Relaxed crystal structures

CuAuCdO (P4mm), relaxed in r2SCAN:
{"group": "P4mm", "cell": {"a": 3.072, "c": 6.791}, "sites": [["Cu", "1a", 0, 0, 0], ["Au", "1b", 0.5, 0.5, 0.2128], ["Cd", "1b", 0.5, 0.5, 0.6203], ["O", "1a", 0, 0, 0.7184]]}

CuAuCdO (Pmma), relaxed in r2SCAN:
{"group": "Pmma", "cell": {"a": 5.738, "b": 3.06, "c": 7.301}, "sites": [["Cu", "2a", 0, 0, 0], ["O", "2e", 0.25, 0, 0.154], ["Cd", "2f", 0.25, 0.5, 0.3739], ["Au", "2e", 0.25, 0, 0.6899]]}

CuAuCdO (P4/nmm), relaxed in r2SCAN:
{"group": "P4/nmm", "origin": 2, "cell": {"a": 3.277, "c": 103.459}, "sites": [["Cd", "2c", 0.25, 0.25, 0.0116], ["O", "2c", 0.75, 0.75, 0.0116], ["O", "2c", 0.25, 0.25, 0.0347], ["Cd", "2c", 0.75, 0.75, 0.0347], ["Cd", "2c", 0.25, 0.25, 0.0578], ["O", "2c", 0.75, 0.75, 0.0579], ["O", "2c", 0.25, 0.25, 0.081], ["Cd", "2c", 0.75, 0.75, 0.0809], ["Cd", "2c", 0.25, 0.25, 0.104], ["O", "2c", 0.75, 0.75, 0.1042], ["O", "2c", 0.25, 0.25, 0.1274], ["Cd", "2c", 0.75, 0.75, 0.1271], ["Cd", "2c", 0.25, 0.25, 0.1502], ["O", "2c", 0.75, 0.75, 0.1507], ["O", "2c", 0.25, 0.25, 0.1738], ["Cd", "2c", 0.75, 0.75, 0.1734], ["Cd", "2c", 0.25, 0.25, 0.1964], ["O", "2c", 0.75, 0.75, 0.1974], ["O", "2c", 0.25, 0.25, 0.2198], ["Cd", "2c", 0.75, 0.75, 0.2201], ["Cu", "2c", 0.25, 0.25, 0.2392], ["Cu", "2c", 0.25, 0.25, 0.2642], ["Cu", "2c", 0.25, 0.25, 0.291], ["Cu", "2c", 0.25, 0.25, 0.3178], ["Cu", "2c", 0.25, 0.25, 0.3447], ["Cu", "2c", 0.25, 0.25, 0.3715], ["Cu", "2c", 0.25, 0.25, 0.3982], ["Cu", "2c", 0.25, 0.25, 0.4251], ["Cu", "2c", 0.25, 0.25, 0.4518], ["Cu", "2c", 0.25, 0.25, 0.4788], ["Au", "2c", 0.75, 0.75, 0.2506], ["Au", "2c", 0.75, 0.75, 0.2778], ["Au", "2c", 0.75, 0.75, 0.3046], ["Au", "2c", 0.75, 0.75, 0.3314], ["Au", "2c", 0.75, 0.75, 0.3581], ["Au", "2c", 0.75, 0.75, 0.3849], ["Au", "2c", 0.75, 0.75, 0.4116], ["Au", "2c", 0.75, 0.75, 0.4383], ["Au", "2c", 0.75, 0.75, 0.4651], ["Au", "2c", 0.75, 0.75, 0.492]]}

CuAuCdO (Pc), relaxed in r2SCAN:
{"group": "Pc", "cell": {"a": 58.039, "b": 3.338, "c": 5.747, "beta": 92.14}, "sites": [["Cd", "2a", 0, 0.2365, 0], ["O", "2a", 0.0229, 0.2391, 0.3412], ["Cd", "2a", 0.0475, 0.2518, 0.6839], ["O", "2a", 0.07, 0.2516, 0.026], ["Cd", "2a", 0.0943, 0.2497, 0.3682], ["O", "2a", 0.1171, 0.2498, 0.7104], ["Cd", "2a", 0.1411, 0.25, 0.0527], ["O", "2a", 0.1641, 0.25, 0.3949], ["Cd", "2a", 0.188, 0.25, 0.7371], ["O", "2a", 0.2111, 0.25, 0.0793], ["Cd", "2a", 0.2348, 0.25, 0.4216], ["O", "2a", 0.258, 0.25, 0.7638], ["Cd", "2a", 0.2816, 0.25, 0.106], ["O", "2a", 0.3049, 0.25, 0.4483], ["Cd", "2a", 0.3285, 0.2501, 0.7905], ["O", "2a", 0.3519, 0.2498, 0.1328], ["Cd", "2a", 0.3753, 0.2488, 0.4748], ["O", "2a", 0.3988, 0.2479, 0.8164], ["Cd", "2a", 0.4222, 0.2854, 0.1612], ["O", "2a", 0.4455, 0.1886, 0.5242], ["Cu", "2a", 0.4669, -0.0157, 0.2913], ["Cu", "2a", 0.5191, 0.0008, 0.3118], ["Cu", "2a", 0.5716, -0.0003, 0.3316], ["Cu", "2a", 0.6237, 0.0001, 0.3514], ["Cu", "2a", 0.6758, -0.0001, 0.3713], ["Cu", "2a", 0.7278, -0.0001, 0.391], ["Cu", "2a", 0.7798, 0.0001, 0.4108], ["Cu", "2a", 0.8318, -0.0003, 0.4306], ["Cu", "2a", 0.8838, 0.0007, 0.4504], ["Cu", "2a", 0.9356, -0.0028, 0.4701], ["Au", "2a", 0.4935, 0.5056, 0.0525], ["Au", "2a", 0.5457, 0.4992, 0.0718], ["Au", "2a", 0.5978, 0.5002, 0.0916], ["Au", "2a", 0.6498, 0.5, 0.1114], ["Au", "2a", 0.7017, 0.4999, 0.1311], ["Au", "2a", 0.7538, 0.5001, 0.1509], ["Au", "2a", 0.8059, 0.4999, 0.1707], ["Au", "2a", 0.8579, 0.5001, 0.1905], ["Au", "2a", 0.9098, 0.5, 0.2103], ["Au", "2a", 0.9617, 0.5053, 0.2298]]}

CuAuCdO (P4mm), relaxed in r2SCAN:
{"group": "P4mm", "cell": {"a": 3.276, "c": 103.577}, "sites": [["Cd", "1a", 0, 0, 0], ["O", "1b", 0.5, 0.5, 0.0003], ["O", "1a", 0, 0, 0.0228], ["Cd", "1b", 0.5, 0.5, 0.0237], ["Cd", "1a", 0, 0, 0.0467], ["O", "1b", 0.5, 0.5, 0.0463], ["O", "1a", 0, 0, 0.0694], ["Cd", "1b", 0.5, 0.5, 0.0699], ["Cd", "1a", 0, 0, 0.093], ["O", "1b", 0.5, 0.5, 0.0927], ["O", "1a", 0, 0, 0.1158], ["Cd", "1b", 0.5, 0.5, 0.1161], ["Cd", "1a", 0, 0, 0.1392], ["O", "1b", 0.5, 0.5, 0.139], ["O", "1a", 0, 0, 0.1621], ["Cd", "1b", 0.5, 0.5, 0.1623], ["Cd", "1a", 0, 0, 0.1854], ["O", "1b", 0.5, 0.5, 0.1853], ["O", "1a", 0, 0, 0.2084], ["Cd", "1b", 0.5, 0.5, 0.2085], ["Cd", "1a", 0, 0, 0.2315], ["O", "1b", 0.5, 0.5, 0.2316], ["O", "1a", 0, 0, 0.2547], ["Cd", "1b", 0.5, 0.5, 0.2546], ["Cd", "1a", 0, 0, 0.2777], ["O", "1b", 0.5, 0.5, 0.2779], ["O", "1a", 0, 0, 0.301], ["Cd", "1b", 0.5, 0.5, 0.3008], ["Cd", "1a", 0, 0, 0.3239], ["O", "1b", 0.5, 0.5, 0.3242], ["O", "1a", 0, 0, 0.3473], ["Cd", "1b", 0.5, 0.5, 0.347], ["Cd", "1a", 0, 0, 0.3701], ["O", "1b", 0.5, 0.5, 0.3706], ["O", "1a", 0, 0, 0.3937], ["Cd", "1b", 0.5, 0.5, 0.3933], ["Cd", "1a", 0, 0, 0.4163], ["O", "1b", 0.5, 0.5, 0.4173], ["O", "1a", 0, 0, 0.4396], ["Cd", "1b", 0.5, 0.5, 0.44], ["Cu", "1a", 0, 0, 0.459], ["Cu", "1a", 0, 0, 0.4841], ["Cu", "1a", 0, 0, 0.5108], ["Cu", "1a", 0, 0, 0.5377], ["Cu", "1a", 0, 0, 0.5645], ["Cu", "1a", 0, 0, 0.5913], ["Cu", "1a", 0, 0, 0.618], ["Cu", "1a", 0, 0, 0.6448], ["Cu", "1a", 0, 0, 0.6715], ["Cu", "1a", 0, 0, 0.6982], ["Cu", "1a", 0, 0, 0.7249], ["Cu", "1a", 0, 0, 0.7516], ["Cu", "1a", 0, 0, 0.7783], ["Cu", "1a", 0, 0, 0.8049], ["Cu", "1a", 0, 0, 0.8315], ["Cu", "1a", 0, 0, 0.8583], ["Cu", "1a", 0, 0, 0.8849], ["Cu", "1a", 0, 0, 0.9116], ["Cu", "1a", 0, 0, 0.9381], ["Cu", "1a", 0, 0, 0.9647], ["Au", "1b", 0.5, 0.5, 0.4704], ["Au", "1b", 0.5, 0.5, 0.4976], ["Au", "1b", 0.5, 0.5, 0.5244], ["Au", "1b", 0.5, 0.5, 0.5512], ["Au", "1b", 0.5, 0.5, 0.578], ["Au", "1b", 0.5, 0.5, 0.6047], ["Au", "1b", 0.5, 0.5, 0.6314], ["Au", "1b", 0.5, 0.5, 0.6581], ["Au", "1b", 0.5, 0.5, 0.6848], ["Au", "1b", 0.5, 0.5, 0.7115], ["Au", "1b", 0.5, 0.5, 0.7382], ["Au", "1b", 0.5, 0.5, 0.7649], ["Au", "1b", 0.5, 0.5, 0.7916], ["Au", "1b", 0.5, 0.5, 0.8183], ["Au", "1b", 0.5, 0.5, 0.845], ["Au", "1b", 0.5, 0.5, 0.8716], ["Au", "1b", 0.5, 0.5, 0.8983], ["Au", "1b", 0.5, 0.5, 0.9249], ["Au", "1b", 0.5, 0.5, 0.9514], ["Au", "1b", 0.5, 0.5, 0.9776]]}

CuAuCdO (Pbcm), relaxed in r2SCAN:
{"group": "Pbcm", "cell": {"a": 41.162, "b": 4.689, "c": 4.617}, "sites": [["Cu", "4d", 0.053, 0.057, 0.25], ["Cu", "4d", 0.1207, 0.0585, 0.25], ["Cu", "4d", 0.1871, 0.0631, 0.25], ["Cu", "4d", 0.249, 0.0667, 0.25], ["Au", "4d", 0.0196, 0.55, 0.25], ["Au", "4d", 0.0866, 0.5481, 0.25], ["Au", "4d", 0.1537, 0.5514, 0.25], ["Au", "4d", 0.2218, 0.56, 0.25], ["Cd", "4d", 0.2965, 0.5068, 0.25], ["Cd", "4d", 0.3557, 0.0014, 0.25], ["Cd", "4d", 0.4131, 0.5004, 0.25], ["Cd", "4d", 0.4711, 0.0001, 0.25], ["O", "4d", 0.2979, 1.0011, 0.25], ["O", "4d", 0.354, 0.5013, 0.25], ["O", "4d", 0.4129, 0.0004, 0.25], ["O", "4d", 0.4709, 0.5001, 0.25]]}
